Relaxed structures from a DFT study of SiFCH3 adsorbed on Si-terminated hexagonal MoSi2(10-11)

They can include metastable forms and reference structures, such as a clean host or a free molecule. Learned potentials proposed many of the starting structures, and made any amorphous part.

A slab (CFH3Mo18Si43), relaxed in rev-vdW-DF2 with the first 27 atoms held:
66
Lattice="10.3614 0 0 -1.1248 10.3002 0 0 0 22.5" pbc="T T F"
Si 4.466 0.665 6
Si 9.451 2.389 6.018
Si 7.545 4.098 6
Si 2.169 5.822 6.018
Si 0.262 7.532 6
Si 5.248 9.255 6.018
Si 1.502 1.751 6.596
Si 4.58 5.184 6.596
Si 7.659 8.617 6.596
Si 7.383 1.099 7.139
Mo 5.476 2.832 7.148
Si 0.1 4.532 7.139
Mo 8.555 6.265 7.148
Si 3.179 7.965 7.139
Mo 1.273 9.699 7.148
Mo 9.818 0.487 7.717
Mo 2.536 3.92 7.717
Mo 5.614 7.354 7.717
Si 3.408 1.566 8.296
Mo 8.417 3.292 8.287
Si 6.487 4.999 8.296
Mo 1.134 6.726 8.287
Si -0.796 8.433 8.296
Mo 4.213 10.159 8.287
Si 0.491 2.657 8.839
Si 3.57 6.09 8.839
Si 6.649 9.524 8.839
Si 1.39 0.37 9.373
Si 6.367 2.1 9.418
Si 4.474 3.803 9.374
Si 9.453 5.523 9.418
Si 7.538 7.254 9.358
Si 2.157 8.966 9.429
Si 8.769 1.474 10.079
Si 1.492 4.911 10.063
Si 4.562 8.342 10.083
Mo 2.342 2.559 10.484
Mo 5.453 5.986 10.507
Mo 8.501 9.42 10.476
Si 4.264 0.827 10.574
Si 7.346 4.268 10.604
Si 0.069 7.7 10.603
Mo 9.775 3.626 11.142
Mo 6.695 0.195 11.171
Mo 2.505 7.048 11.168
Mo 5.246 3.023 11.608
Mo 1.052 9.924 11.612
Mo 8.354 6.505 11.651
Si 3.36 4.689 11.841
Si 6.471 8.164 11.843
Si 0.31 1.286 11.852
Si 7.664 2.382 12.216
Si 0.412 5.788 12.212
Si 3.442 9.296 12.239
Si 8.765 0.048 12.826
Si 3.205 1.739 12.825
Si 4.524 6.958 12.798
Si 9.372 8.674 12.831
Si 1.454 3.46 12.858
Si 5.955 5.043 12.923
Si 7.942 5.965 14.045
F 8.718 4.706 14.736
H 6.847 7.861 15.231
C 7.511 7.035 15.519
H 8.435 7.463 15.942
H 7.025 6.428 16.297

A slab (CFH3Mo18Si43), relaxed in rev-vdW-DF2 with the first 27 atoms held:
66
Lattice="10.3614 0 0 -1.1248 10.3002 0 0 0 22.5" pbc="T T F"
Si 4.466 0.665 6
Si 9.451 2.389 6.018
Si 7.545 4.098 6
Si 2.169 5.822 6.018
Si 0.262 7.532 6
Si 5.248 9.255 6.018
Si 1.502 1.751 6.596
Si 4.58 5.184 6.596
Si 7.659 8.617 6.596
Si 7.383 1.099 7.139
Mo 5.476 2.832 7.148
Si 0.1 4.532 7.139
Mo 8.555 6.265 7.148
Si 3.179 7.965 7.139
Mo 1.273 9.699 7.148
Mo 9.818 0.487 7.717
Mo 2.536 3.92 7.717
Mo 5.614 7.354 7.717
Si 3.408 1.566 8.296
Mo 8.417 3.292 8.287
Si 6.487 4.999 8.296
Mo 1.134 6.726 8.287
Si -0.796 8.433 8.296
Mo 4.213 10.159 8.287
Si 0.491 2.657 8.839
Si 3.57 6.09 8.839
Si 6.649 9.524 8.839
Si 1.39 0.37 9.373
Si 6.367 2.1 9.418
Si 4.474 3.803 9.374
Si 9.453 5.523 9.418
Si 7.538 7.254 9.358
Si 2.156 8.966 9.429
Si 8.769 1.474 10.079
Si 1.492 4.911 10.063
Si 4.562 8.342 10.083
Mo 2.342 2.559 10.484
Mo 5.453 5.986 10.506
Mo 8.501 9.42 10.476
Si 4.263 0.827 10.574
Si 7.346 4.268 10.604
Si 0.068 7.7 10.603
Mo 9.775 3.626 11.142
Mo 6.694 0.195 11.171
Mo 2.505 7.048 11.168
Mo 5.246 3.023 11.608
Mo 1.052 9.923 11.612
Mo 8.353 6.505 11.651
Si 3.36 4.689 11.84
Si 6.47 8.164 11.842
Si 0.31 1.286 11.852
Si 7.664 2.382 12.216
Si 0.411 5.788 12.212
Si 3.442 9.296 12.239
Si 8.765 0.048 12.826
Si 3.205 1.739 12.825
Si 4.523 6.958 12.798
Si 9.372 8.673 12.832
Si 1.453 3.46 12.857
Si 5.955 5.043 12.922
Si 7.937 5.973 14.046
F 8.717 4.718 14.742
H 6.829 7.865 15.229
C 7.495 7.041 15.518
H 8.415 7.471 15.947
H 7.006 6.43 16.291

A slab (CFH3Mo18Si43), relaxed in rev-vdW-DF2 with the first 27 atoms held:
66
Lattice="10.3614 0 0 -1.1248 10.3002 0 0 0 22.5" pbc="T T F"
Si 4.466 0.665 6
Si 9.451 2.389 6.018
Si 7.545 4.098 6
Si 2.169 5.822 6.018
Si 0.262 7.532 6
Si 5.248 9.255 6.018
Si 1.502 1.751 6.596
Si 4.58 5.184 6.596
Si 7.659 8.617 6.596
Si 7.383 1.099 7.139
Mo 5.476 2.832 7.148
Si 0.1 4.532 7.139
Mo 8.555 6.265 7.148
Si 3.179 7.965 7.139
Mo 1.273 9.699 7.148
Mo 9.818 0.487 7.717
Mo 2.536 3.92 7.717
Mo 5.614 7.354 7.717
Si 3.408 1.566 8.296
Mo 8.417 3.292 8.287
Si 6.487 4.999 8.296
Mo 1.134 6.726 8.287
Si -0.796 8.433 8.296
Mo 4.213 10.159 8.287
Si 0.491 2.657 8.839
Si 3.57 6.09 8.839
Si 6.649 9.524 8.839
Si 1.389 0.371 9.374
Si 6.367 2.101 9.418
Si 4.474 3.804 9.374
Si 9.453 5.522 9.418
Si 7.539 7.255 9.357
Si 2.155 8.966 9.429
Si 8.769 1.474 10.079
Si 1.492 4.911 10.063
Si 4.559 8.342 10.081
Mo 2.341 2.559 10.485
Mo 5.453 5.987 10.505
Mo 8.501 9.42 10.477
Si 4.264 0.828 10.575
Si 7.346 4.27 10.604
Si 0.066 7.701 10.604
Mo 9.774 3.627 11.146
Mo 6.694 0.197 11.171
Mo 2.504 7.049 11.167
Mo 5.246 3.025 11.609
Mo 1.052 9.923 11.612
Mo 8.347 6.507 11.65
Si 3.361 4.691 11.84
Si 6.463 8.168 11.833
Si 0.308 1.284 11.852
Si 7.665 2.383 12.214
Si 0.41 5.789 12.209
Si 3.444 9.293 12.239
Si 8.767 0.045 12.832
Si 3.209 1.736 12.824
Si 4.523 6.957 12.801
Si 9.372 8.676 12.838
Si 1.459 3.458 12.855
Si 5.963 5.049 12.924
Si 7.915 6.051 14.053
H 9.002 3.907 14.729
F 7.354 7.2 15.064
C 8.762 4.859 15.224
H 9.705 5.309 15.577
H 8.125 4.67 16.101

A slab (CFH3Mo18Si43), relaxed in rev-vdW-DF2 with the first 27 atoms held:
66
Lattice="10.3614 0 0 -1.1248 10.3002 0 0 0 22.5" pbc="T T F"
Si 4.466 0.665 6
Si 9.451 2.389 6.018
Si 7.545 4.098 6
Si 2.169 5.822 6.018
Si 0.262 7.532 6
Si 5.248 9.255 6.018
Si 1.502 1.751 6.596
Si 4.58 5.184 6.596
Si 7.659 8.617 6.596
Si 7.383 1.099 7.139
Mo 5.476 2.832 7.148
Si 0.1 4.532 7.139
Mo 8.555 6.265 7.148
Si 3.179 7.965 7.139
Mo 1.273 9.699 7.148
Mo 9.818 0.487 7.717
Mo 2.536 3.92 7.717
Mo 5.614 7.354 7.717
Si 3.408 1.566 8.296
Mo 8.417 3.292 8.287
Si 6.487 4.999 8.296
Mo 1.134 6.726 8.287
Si -0.796 8.433 8.296
Mo 4.213 10.159 8.287
Si 0.491 2.657 8.839
Si 3.57 6.09 8.839
Si 6.649 9.524 8.839
Si 1.39 0.376 9.372
Si 6.358 2.108 9.433
Si 4.472 3.809 9.369
Si 9.426 5.529 9.432
Si 7.548 7.229 9.377
Si 2.164 8.977 9.425
Si 8.753 1.497 10.118
Si 1.478 4.922 10.089
Si 4.569 8.346 10.077
Mo 2.328 2.562 10.489
Mo 5.428 5.989 10.46
Mo 8.499 9.42 10.468
Si 4.271 0.848 10.589
Si 0.075 7.712 10.574
Si 7.37 4.222 10.651
Mo 6.707 0.177 11.164
Mo 9.828 3.624 11.215
Mo 2.509 7.075 11.162
Mo 5.244 3.066 11.609
Mo 8.34 6.479 11.624
Mo 1.059 9.914 11.612
Si 0.303 1.234 11.797
Si 3.41 4.741 11.817
Si 6.485 8.138 11.833
Si 0.407 5.917 12.238
Si 3.468 9.286 12.229
Si 7.554 2.312 12.409
Si 8.768 -0.001 12.814
Si 3.224 1.737 12.835
Si 1.528 3.506 12.841
Si 6.253 5.189 12.807
Si 4.557 6.907 12.813
Si 9.382 8.597 12.821
Si 9.29 3.214 13.756
F 8.836 4.567 14.556
H 0.155 1.313 14.93
C 9.925 2.19 15.213
H 9.058 1.861 15.808
H 0.181 2.852 15.839

A slab (CFH3Mo18Si43), relaxed in rev-vdW-DF2 with the first 27 atoms held:
66
Lattice="10.3614 0 0 -1.1248 10.3002 0 0 0 22.5" pbc="T T F"
Si 4.466 0.665 6
Si 9.451 2.389 6.018
Si 7.545 4.098 6
Si 2.169 5.822 6.018
Si 0.262 7.532 6
Si 5.248 9.255 6.018
Si 1.502 1.751 6.596
Si 4.58 5.184 6.596
Si 7.659 8.617 6.596
Si 7.383 1.099 7.139
Mo 5.476 2.832 7.148
Si 0.1 4.532 7.139
Mo 8.555 6.265 7.148
Si 3.179 7.965 7.139
Mo 1.273 9.699 7.148
Mo 9.818 0.487 7.717
Mo 2.536 3.92 7.717
Mo 5.614 7.354 7.717
Si 3.408 1.566 8.296
Mo 8.417 3.292 8.287
Si 6.487 4.999 8.296
Mo 1.134 6.726 8.287
Si -0.796 8.433 8.296
Mo 4.213 10.159 8.287
Si 0.491 2.657 8.839
Si 3.57 6.09 8.839
Si 6.649 9.524 8.839
Si 1.386 0.375 9.373
Si 6.356 2.089 9.422
Si 4.465 3.806 9.38
Si 9.45 5.54 9.426
Si 7.547 7.235 9.379
Si 2.161 8.984 9.421
Si 8.771 1.472 10.081
Si 1.49 4.909 10.083
Si 4.555 8.346 10.073
Mo 2.337 2.558 10.478
Si 7.37 4.25 10.519
Mo 8.496 9.421 10.48
Si 4.274 0.832 10.585
Mo 5.421 5.981 10.556
Si 0.065 7.708 10.58
Mo 2.466 7.075 11.147
Mo 6.707 0.181 11.207
Mo 9.788 3.617 11.175
Mo 5.264 3.027 11.606
Mo 8.351 6.469 11.62
Mo 1.057 9.925 11.606
Si 0.317 1.277 11.837
Si 6.475 8.132 11.796
Si 3.386 4.703 11.851
Si 7.655 2.437 12.225
Si 0.394 5.846 12.228
Si 3.428 9.29 12.263
Si 3.219 1.735 12.82
Si 1.505 3.46 12.834
Si 6.513 4.984 12.786
Si 4.415 7.016 12.766
Si 9.411 8.598 12.811
Si 7.637 10.293 12.823
Si 5.453 6.029 14.624
H 7.05 7.806 15.249
F 4.524 5.046 15.513
C 6.404 7.113 15.805
H 5.712 7.693 16.433
H 7.033 6.49 16.46
